Relaxed structures from a DFT study of the etch step (*O)3SiF + HF(g) + H2O(g) → (*O)2SiF2 + *OH + H2O(g) (HF breaking the Si-O back bond, with H2O as the proton's relay) on amorphous SiO2 with 1.4 free OH per nm²

They can include metastable forms, forms that only their symmetry keeps from distorting, and reference structures, such as a clean host or a free molecule. Many lattices were held, and may come from another functional. Learned potentials proposed many of the starting structures, and made any amorphous part.

A slab (2 F, 10 H, 58 O and 29 Si atoms), relaxed in r2SCAN+rVV10 with the first 34 atoms held:
99
Lattice="12.0481 0 0 -0.1842 12.0409 0 0 0 25" pbc="T T F"
H 6.495 8.504 6
H 1.397 2.37 6.221
H 5.891 4.253 6.189
H 11.44 11.547 6.235
O 0.269 11.591 6.618
O 0.771 2.226 6.933
O 8.161 3.645 7.092
H 10.633 4.226 7.212
Si 6.606 3.958 7.436
Si 6.571 8.685 7.449
Si 0.771 0.764 7.654
O 7.192 10.182 7.744
H 2.94 4.14 7.884
Si 9.444 3.98 8.027
O 5.941 2.668 8.148
O 7.549 7.546 8.092
O 5.076 8.57 8.086
O 2.237 0.405 8.21
O 6.488 5.182 8.481
O 9.145 0.083 8.704
O 11.695 0.874 8.784
O 9.067 5.368 8.81
O 3.884 10.753 8.875
O 9.703 2.679 8.951
Si 7.654 6.183 8.968
Si 7.948 10.878 9.001
Si 3.326 0.06 9.347
Si 10.2 1.178 9.301
Si 4.285 9.267 9.312
O 8.806 9.659 9.647
O 2.968 8.441 9.835
O 6.863 11.426 10.101
O 5.329 9.28 10.562
O 2.308 11.819 10.685
Si 3.064 4.28 9.36
O 3.134 5.874 9.519
O 4.477 1.135 9.642
Si 5.378 2.457 9.632
O 4.429 3.692 10.032
O 1.839 3.611 10.202
O 6.693 2.371 10.576
O 7.341 6.354 10.552
Si 2.874 7.03 10.59
O 10.389 1.056 10.876
O 1.401 6.77 11.223
Si 9.111 9.469 11.256
O 9.145 3.201 11.588
O 9.007 7.918 11.648
O 10.544 10.094 11.647
O 11.811 3.179 11.728
Si 1.378 3.309 11.737
O 4.087 7.112 11.671
Si 7.053 11.554 11.706
Si 7.722 2.475 11.789
Si 10.487 2.296 11.919
Si 7.719 6.993 12.001
Si 5.038 8.414 11.955
O 7.968 10.293 12.079
Si 1.986 0.273 12.153
O 8.15 0.87 12.171
O 2.051 1.913 12.246
O 0.265 11.881 12.433
O 6.448 7.877 12.507
O 5.742 11.858 12.608
O 1.746 4.619 12.664
Si 1.153 6.152 12.705
Si 11.26 10.754 12.945
O 4.256 9.361 12.999
O 6.99 3.069 13.063
O 8.036 5.89 13.145
O 10.353 1.615 13.342
O 11.67 6.098 13.259
O 2.749 11.599 13.259
O 1.847 7.302 13.649
O 0.124 9.593 13.627
Si 9.155 0.573 13.951
Si 3.539 10.395 14.017
O 10.084 11.337 13.962
F 9.2 8.461 14.181
Si 6.177 0.031 14.267
Si 1.111 8.563 14.397
O 7.585 11.66 14.382
Si 7.311 2.698 14.622
Si 8.198 5.679 14.761
O 6.086 1.579 14.865
O 8.644 1.835 14.924
Si 11.328 6.293 14.85
O 2.398 9.512 14.862
O 4.767 11.137 14.856
O 9.783 5.921 15.126
H 9.301 8.875 15.058
O 7.589 4.193 15.228
O -0.017 7.737 15.335
O 7.358 6.76 15.622
F 0.106 5.208 15.655
H 10.088 10.396 15.78
H 6.561 6.443 16.051
H 10.713 9.109 16.346
O 9.876 9.593 16.283

A slab (2 F, 10 H, 58 O and 29 Si atoms), relaxed in r2SCAN+rVV10 with the first 34 atoms held:
99
Lattice="12.0481 0 0 -0.1842 12.0409 0 0 0 25" pbc="T T F"
H 6.495 8.504 6
H 1.397 2.37 6.221
H 5.891 4.253 6.189
H 11.44 11.547 6.235
O 0.269 11.591 6.618
O 0.771 2.226 6.933
O 8.161 3.645 7.092
H 10.633 4.226 7.212
Si 6.606 3.958 7.436
Si 6.571 8.685 7.449
Si 0.771 0.764 7.654
O 7.192 10.182 7.744
H 2.94 4.14 7.884
Si 9.444 3.98 8.027
O 5.941 2.668 8.148
O 7.549 7.546 8.092
O 5.076 8.57 8.086
O 2.237 0.405 8.21
O 6.488 5.182 8.481
O 9.145 0.083 8.704
O 11.695 0.874 8.784
O 9.067 5.368 8.81
O 3.884 10.753 8.875
O 9.703 2.679 8.951
Si 7.654 6.183 8.968
Si 7.948 10.878 9.001
Si 3.326 0.06 9.347
Si 10.2 1.178 9.301
Si 4.285 9.267 9.312
O 8.806 9.659 9.647
O 2.968 8.441 9.835
O 6.863 11.426 10.101
O 5.329 9.28 10.562
O 2.308 11.819 10.685
Si 3.032 4.288 9.377
O 4.469 1.143 9.64
Si 5.366 2.466 9.626
O 3.038 5.879 9.583
O 4.417 3.704 10.023
O 1.814 3.617 10.226
O 6.7 2.356 10.539
O 7.319 6.418 10.531
Si 2.844 7.056 10.647
O 10.388 1.072 10.88
Si 9.125 9.452 11.264
O 1.412 6.889 11.387
O 9.111 3.194 11.627
O 4.094 7.112 11.688
O 10.569 10.037 11.679
Si 7.062 11.535 11.699
Si 7.694 2.447 11.779
O 11.776 3.206 11.755
Si 1.344 3.347 11.767
O 8.972 7.921 11.777
Si 10.469 2.301 11.943
Si 5.017 8.435 11.944
Si 7.637 7.008 12.002
O 7.989 10.289 12.078
Si 1.996 0.293 12.156
O 8.148 0.851 12.166
O 2.001 1.933 12.25
O 6.424 7.942 12.53
O 0.303 11.818 12.467
O 5.752 11.806 12.599
O 1.714 4.659 12.698
Si 1.067 6.185 12.817
O 4.216 9.417 12.906
O 6.873 2.994 13.017
Si 11.278 10.712 12.991
O 7.779 5.829 13.095
O 11.526 5.929 13.104
O 2.837 11.713 13.245
O 10.352 1.605 13.364
O 0.067 9.554 13.751
Si 9.14 0.571 13.946
O 1.548 7.271 13.935
O 10.056 11.318 13.942
Si 3.582 10.456 13.959
Si 6.003 11.987 14.254
O 7.597 11.63 14.39
Si 7.121 2.597 14.583
Si 10.812 5.941 14.554
O 9.534 4.988 14.723
Si 7.951 5.379 14.654
Si 1.153 8.716 14.652
O 5.967 1.466 14.844
O 8.535 1.861 14.843
F 10.303 7.417 14.809
O 2.508 9.612 14.807
O 4.827 11.045 14.855
O 7.115 4.085 15.23
F 11.862 5.523 15.642
O 7.552 6.639 15.588
H 10.061 10.242 15.642
O 0.547 8.435 16.104
H 11.753 8.902 16.317
H 7.101 6.44 16.413
H 9.56 9.021 16.395
O 10.205 9.735 16.457

A slab (2 F, 10 H, 58 O and 29 Si atoms), relaxed in r2SCAN+rVV10 with the first 34 atoms held:
99
Lattice="12.0481 0 0 -0.1842 12.0409 0 0 0 25" pbc="T T F"
H 6.495 8.504 6
H 1.397 2.37 6.221
H 5.891 4.253 6.189
H 11.44 11.547 6.235
O 0.269 11.591 6.618
O 0.771 2.226 6.933
O 8.161 3.645 7.092
H 10.633 4.226 7.212
Si 6.606 3.958 7.436
Si 6.571 8.685 7.449
Si 0.771 0.764 7.654
O 7.192 10.182 7.744
H 2.94 4.14 7.884
Si 9.444 3.98 8.027
O 5.941 2.668 8.148
O 7.549 7.546 8.092
O 5.076 8.57 8.086
O 2.237 0.405 8.21
O 6.488 5.182 8.481
O 9.145 0.083 8.704
O 11.695 0.874 8.784
O 9.067 5.368 8.81
O 3.884 10.753 8.875
O 9.703 2.679 8.951
Si 7.654 6.183 8.968
Si 7.948 10.878 9.001
Si 3.326 0.06 9.347
Si 10.2 1.178 9.301
Si 4.285 9.267 9.312
O 8.806 9.659 9.647
O 2.968 8.441 9.835
O 6.863 11.426 10.101
O 5.329 9.28 10.562
O 2.308 11.819 10.685
Si 3.061 4.282 9.361
O 3.127 5.877 9.526
O 4.477 1.136 9.643
Si 5.379 2.459 9.633
O 4.428 3.694 10.029
O 1.834 3.615 10.202
O 7.371 6.405 10.546
O 6.697 2.381 10.574
Si 2.869 7.033 10.597
O 10.387 1.053 10.874
O 1.397 6.776 11.238
Si 9.113 9.486 11.255
O 9.15 3.197 11.604
O 10.558 10.104 11.609
O 11.813 3.17 11.733
Si 1.378 3.313 11.739
O 4.084 7.115 11.675
Si 7.047 11.566 11.707
Si 7.719 2.481 11.796
O 9.007 7.965 11.78
Si 10.49 2.287 11.926
Si 7.706 7.004 12.016
Si 5.027 8.423 11.961
O 7.976 10.312 12.079
Si 2 0.284 12.153
O 8.148 0.875 12.167
O 2.064 1.922 12.243
O 0.275 11.896 12.422
O 6.44 7.896 12.514
O 5.741 11.86 12.613
O 1.741 4.621 12.668
Si 1.148 6.151 12.72
Si 11.277 10.762 12.908
O 4.24 9.373 12.994
O 6.98 3.068 13.066
O 8.012 5.881 13.13
O 10.37 1.582 13.339
O 11.664 6.088 13.274
O 2.752 11.612 13.263
O 0.112 9.58 13.587
O 1.836 7.301 13.666
Si 9.154 0.561 13.946
O 10.069 11.298 13.918
Si 3.536 10.405 14.024
Si 6.182 0.029 14.278
Si 1.105 8.575 14.394
O 7.59 11.649 14.374
Si 7.324 2.699 14.626
Si 8.124 5.705 14.766
O 6.101 1.577 14.87
O 8.654 1.825 14.909
Si 11.288 6.32 14.854
O 2.38 9.53 14.854
O 4.766 11.141 14.858
O 9.708 6.116 15.093
O 7.649 4.182 15.215
O -0.052 7.764 15.318
H 9.949 10.212 15.366
O 7.129 6.65 15.564
F -0.013 5.217 15.7
H 7.311 7.574 15.842
H 10.56 8.966 16.058
O 9.904 9.671 16.176
H 8.497 9.293 16.341
F 7.539 9.064 16.396

A slab (2 F, 10 H, 58 O and 29 Si atoms), relaxed in r2SCAN+rVV10 with the first 34 atoms held:
99
Lattice="12.0481 0 0 -0.1842 12.0409 0 0 0 25" pbc="T T F"
H 6.495 8.504 6
H 1.397 2.37 6.221
H 5.891 4.253 6.189
H 11.44 11.547 6.235
O 0.269 11.591 6.618
O 0.771 2.226 6.933
O 8.161 3.645 7.092
H 10.633 4.226 7.212
Si 6.606 3.958 7.436
Si 6.571 8.685 7.449
Si 0.771 0.764 7.654
O 7.192 10.182 7.744
H 2.94 4.14 7.884
Si 9.444 3.98 8.027
O 5.941 2.668 8.148
O 7.549 7.546 8.092
O 5.076 8.57 8.086
O 2.237 0.405 8.21
O 6.488 5.182 8.481
O 9.145 0.083 8.704
O 11.695 0.874 8.784
O 9.067 5.368 8.81
O 3.884 10.753 8.875
O 9.703 2.679 8.951
Si 7.654 6.183 8.968
Si 7.948 10.878 9.001
Si 3.326 0.06 9.347
Si 10.2 1.178 9.301
Si 4.285 9.267 9.312
O 8.806 9.659 9.647
O 2.968 8.441 9.835
O 6.863 11.426 10.101
O 5.329 9.28 10.562
O 2.308 11.819 10.685
Si 3.067 4.283 9.36
O 3.145 5.877 9.518
O 4.479 1.134 9.642
Si 5.38 2.456 9.633
O 4.433 3.691 10.032
O 1.84 3.617 10.2
O 7.355 6.394 10.547
O 6.701 2.368 10.57
Si 2.873 7.029 10.592
O 10.384 1.057 10.876
O 1.401 6.761 11.221
Si 9.114 9.479 11.253
O 9.149 3.201 11.598
O 10.553 10.099 11.618
O 11.816 3.176 11.724
Si 1.384 3.318 11.738
O 4.092 7.113 11.669
O 9.002 7.951 11.747
Si 7.047 11.565 11.706
Si 7.722 2.482 11.792
Si 10.494 2.296 11.923
Si 7.703 7 12.01
Si 5.025 8.423 11.959
O 7.97 10.304 12.08
Si 1.992 0.284 12.152
O 8.152 0.874 12.177
O 2.062 1.922 12.24
O 0.265 11.9 12.424
O 6.446 7.908 12.52
O 5.735 11.867 12.601
O 1.752 4.623 12.665
Si 1.154 6.156 12.714
Si 11.274 10.759 12.919
O 4.246 9.374 12.996
O 6.975 3.071 13.056
O 7.99 5.886 13.139
O 10.367 1.606 13.344
O 11.675 6.085 13.271
O 2.748 11.611 13.259
O 1.849 7.319 13.635
O 0.121 9.588 13.588
Si 9.149 0.58 13.933
O 10.045 11.312 13.901
Si 3.522 10.4 14.022
Si 6.163 0.041 14.265
Si 1.097 8.567 14.398
O 7.572 11.652 14.373
H 7.948 8.9 14.545
Si 7.305 2.706 14.619
H 9.139 9.882 14.56
Si 8.167 5.688 14.762
O 8.884 8.966 14.779
O 6.08 1.584 14.86
O 8.634 1.83 14.902
Si 11.319 6.309 14.864
O 2.381 9.525 14.856
O 4.764 11.137 14.851
O 9.752 5.991 15.09
O 7.614 4.189 15.216
O -0.022 7.741 15.313
O 7.248 6.758 15.535
F 0.049 5.205 15.685
H 7.637 7.186 16.322
H 8.909 8.63 16.259
F 8.745 8.262 17.148

A slab (2 F, 10 H, 58 O and 29 Si atoms), relaxed in r2SCAN+rVV10 with the first 34 atoms held:
99
Lattice="12.0481 0 0 -0.1842 12.0409 0 0 0 25" pbc="T T F"
H 6.495 8.504 6
H 1.397 2.37 6.221
H 5.891 4.253 6.189
H 11.44 11.547 6.235
O 0.269 11.591 6.618
O 0.771 2.226 6.933
O 8.161 3.645 7.092
H 10.633 4.226 7.212
Si 6.606 3.958 7.436
Si 6.571 8.685 7.449
Si 0.771 0.764 7.654
O 7.192 10.182 7.744
H 2.94 4.14 7.884
Si 9.444 3.98 8.027
O 5.941 2.668 8.148
O 7.549 7.546 8.092
O 5.076 8.57 8.086
O 2.237 0.405 8.21
O 6.488 5.182 8.481
O 9.145 0.083 8.704
O 11.695 0.874 8.784
O 9.067 5.368 8.81
O 3.884 10.753 8.875
O 9.703 2.679 8.951
Si 7.654 6.183 8.968
Si 7.948 10.878 9.001
Si 3.326 0.06 9.347
Si 10.2 1.178 9.301
Si 4.285 9.267 9.312
O 8.806 9.659 9.647
O 2.968 8.441 9.835
O 6.863 11.426 10.101
O 5.329 9.28 10.562
O 2.308 11.819 10.685
Si 3.056 4.283 9.361
O 3.123 5.877 9.525
O 4.478 1.136 9.643
Si 5.376 2.462 9.633
O 4.423 3.694 10.028
O 1.829 3.616 10.201
O 7.374 6.404 10.548
O 6.692 2.394 10.577
Si 2.869 7.033 10.597
O 10.39 1.054 10.874
O 1.398 6.778 11.24
Si 9.114 9.488 11.255
O 9.15 3.199 11.603
O 10.558 10.107 11.612
O 11.812 3.17 11.74
Si 1.378 3.313 11.739
O 4.086 7.115 11.674
Si 7.05 11.569 11.706
Si 7.718 2.483 11.796
O 9.008 7.967 11.78
Si 10.488 2.287 11.925
Si 7.707 7.005 12.017
Si 5.027 8.423 11.96
O 7.977 10.315 12.079
Si 2.003 0.285 12.154
O 8.146 0.88 12.156
O 2.066 1.923 12.242
O 0.278 11.897 12.425
O 6.441 7.896 12.514
O 5.744 11.86 12.616
O 1.744 4.621 12.667
Si 1.152 6.152 12.721
Si 11.281 10.762 12.911
O 4.241 9.373 12.995
O 6.988 3.066 13.073
O 8.013 5.887 13.137
O 10.367 1.581 13.339
O 11.668 6.09 13.276
O 2.756 11.614 13.263
O 0.119 9.578 13.585
O 1.841 7.3 13.668
O 10.081 11.299 13.929
Si 9.164 0.56 13.96
Si 3.541 10.407 14.025
Si 6.188 0.028 14.28
Si 1.111 8.575 14.395
O 7.599 11.652 14.372
Si 7.333 2.698 14.633
Si 8.13 5.708 14.773
O 6.111 1.574 14.879
O 8.664 1.824 14.923
Si 11.294 6.322 14.856
O 2.385 9.531 14.855
O 4.772 11.14 14.859
O 9.714 6.117 15.095
O 7.655 4.184 15.221
O -0.045 7.765 15.32
H 9.981 10.221 15.386
O 7.143 6.652 15.584
F -0.007 5.217 15.7
H 7.314 7.585 15.832
H 10.567 8.96 16.071
O 9.921 9.673 16.19
F 7.538 9.109 16.344
H 8.501 9.319 16.318

A slab (2 F, 8 H, 57 O and 29 Si atoms), relaxed in r2SCAN+rVV10 with the first 34 atoms held:
96
Lattice="12.0481 0 0 -0.1842 12.0409 0 0 0 25" pbc="T T F"
H 6.495 8.504 6
H 1.397 2.37 6.221
H 5.891 4.253 6.189
H 11.44 11.547 6.236
O 0.269 11.59 6.618
O 0.771 2.226 6.933
O 8.161 3.645 7.092
H 10.634 4.226 7.212
Si 6.606 3.958 7.436
Si 6.571 8.685 7.449
Si 0.771 0.764 7.654
O 7.192 10.182 7.744
H 2.94 4.14 7.884
Si 9.444 3.98 8.027
O 5.941 2.668 8.148
O 7.549 7.546 8.092
O 5.076 8.57 8.086
O 2.237 0.405 8.21
O 6.488 5.182 8.481
O 9.145 0.083 8.704
O 11.695 0.874 8.784
O 9.067 5.368 8.81
O 3.884 10.753 8.875
O 9.703 2.679 8.951
Si 7.654 6.183 8.968
Si 7.948 10.878 9
Si 3.326 0.06 9.346
Si 10.2 1.178 9.301
Si 4.285 9.267 9.312
O 8.806 9.659 9.647
O 2.968 8.441 9.835
O 6.863 11.426 10.101
O 5.329 9.28 10.562
O 2.308 11.819 10.685
Si 2.943 4.296 9.366
O 4.473 1.153 9.649
Si 5.324 2.519 9.629
O 2.946 5.884 9.593
O 4.32 3.719 9.996
O 1.719 3.615 10.21
O 7.344 6.417 10.538
O 6.575 2.642 10.644
Si 2.83 7.07 10.656
O 10.487 1.101 10.874
Si 9.118 9.49 11.292
O 1.406 6.948 11.428
O 9.141 3.251 11.537
Si 7.721 2.494 11.745
O 4.088 7.121 11.688
Si 7.091 11.604 11.674
O 8.132 0.924 11.833
Si 1.339 3.353 11.781
O 8.979 7.95 11.795
O 10.538 10.084 11.81
Si 10.44 2.322 11.93
O 11.772 3.226 11.902
Si 5.035 8.432 11.943
Si 7.665 7.004 12.009
O 7.969 10.322 12.083
Si 2.033 0.297 12.168
O 2.013 1.939 12.238
O 6.431 7.913 12.533
O 0.37 11.786 12.558
O 5.806 11.889 12.623
O 1.797 4.68 12.661
Si 1.169 6.205 12.853
O 4.273 9.43 12.927
O 7.821 5.821 13.105
Si 11.337 10.695 13.108
O 7.185 2.91 13.183
O 2.93 11.757 13.231
O 11.663 5.935 13.284
O 10.203 1.627 13.35
O 0.125 9.477 13.791
O 1.709 7.27 13.967
Si 3.671 10.507 13.959
Si 9.325 0.558 14.241
O 10.254 11.368 14.18
Si 6.278 0.008 14.254
O 7.713 11.713 14.303
O 9.639 4.739 14.545
Si 11.166 5.151 14.6
Si 8.122 5.325 14.624
Si 1.284 8.715 14.667
Si 7.356 2.56 14.761
O 2.574 9.692 14.821
F -0.005 3.872 14.859
O 4.926 11.088 14.855
O 6.138 1.477 14.972
O 8.724 1.78 15.233
O 7.285 4.088 15.33
O 7.982 6.637 15.554
F 11.389 6.077 15.874
O 0.778 8.462 16.174
H 0.209 7.701 16.322
H 7.895 6.526 16.503

A slab (2 F, 8 H, 57 O and 29 Si atoms), relaxed in r2SCAN+rVV10 with the first 34 atoms held:
96
Lattice="12.0481 0 0 -0.1842 12.0409 0 0 0 25" pbc="T T F"
H 6.495 8.504 6
H 1.397 2.37 6.221
H 5.891 4.253 6.189
H 11.44 11.547 6.235
O 0.269 11.591 6.618
O 0.771 2.226 6.933
O 8.161 3.645 7.092
H 10.633 4.226 7.212
Si 6.606 3.958 7.436
Si 6.571 8.685 7.449
Si 0.771 0.764 7.654
O 7.192 10.182 7.744
H 2.94 4.14 7.884
Si 9.444 3.98 8.027
O 5.941 2.668 8.148
O 7.549 7.546 8.092
O 5.076 8.57 8.086
O 2.237 0.405 8.21
O 6.488 5.182 8.481
O 9.145 0.083 8.704
O 11.695 0.874 8.784
O 9.067 5.368 8.81
O 3.884 10.753 8.875
O 9.703 2.679 8.951
Si 7.654 6.183 8.968
Si 7.948 10.878 9.001
Si 3.326 0.06 9.347
Si 10.2 1.178 9.301
Si 4.285 9.267 9.312
O 8.806 9.659 9.647
O 2.968 8.441 9.835
O 6.863 11.426 10.101
O 5.329 9.28 10.562
O 2.308 11.819 10.685
Si 3.024 4.289 9.376
O 4.465 1.146 9.639
Si 5.359 2.471 9.624
O 3.02 5.879 9.588
O 4.409 3.709 10.02
O 1.807 3.614 10.225
O 6.686 2.373 10.545
O 7.315 6.42 10.528
Si 2.839 7.06 10.65
O 10.395 1.073 10.881
Si 9.129 9.453 11.267
O 1.405 6.905 11.394
O 9.106 3.201 11.61
O 4.089 7.113 11.69
O 10.576 10.017 11.7
Si 7.068 11.541 11.698
Si 7.692 2.45 11.776
O 11.763 3.221 11.75
Si 1.331 3.348 11.764
O 8.971 7.92 11.778
Si 10.46 2.308 11.938
Si 5.019 8.433 11.942
Si 7.638 7.005 11.998
O 8.145 0.86 12.148
O 7.991 10.292 12.076
Si 1.996 0.288 12.159
O 1.978 1.93 12.251
O 6.423 7.934 12.53
O 0.322 11.781 12.492
O 5.756 11.808 12.599
O 1.695 4.666 12.694
Si 1.055 6.193 12.816
O 4.221 9.42 12.902
O 6.891 2.997 13.028
Si 11.271 10.698 13.022
O 7.786 5.815 13.078
O 11.51 5.951 13.122
O 2.862 11.731 13.24
O 10.342 1.634 13.369
O 0.043 9.528 13.801
O 1.531 7.269 13.949
O 10.061 11.338 13.934
Si 9.158 0.573 13.966
Si 3.602 10.471 13.95
Si 6.014 11.993 14.252
O 7.604 11.644 14.384
Si 7.133 2.598 14.594
Si 7.94 5.388 14.644
Si 10.864 5.854 14.599
O 9.525 4.998 14.735
Si 1.18 8.728 14.661
O 5.974 1.47 14.849
O 2.52 9.632 14.796
O 8.545 1.862 14.872
O 4.845 11.043 14.858
F 10.53 7.325 15.095
O 7.118 4.092 15.236
O 7.538 6.673 15.53
F 11.936 5.266 15.589
O 0.723 8.512 16.191
H 11.875 8.203 16.34
H 7.095 6.545 16.371
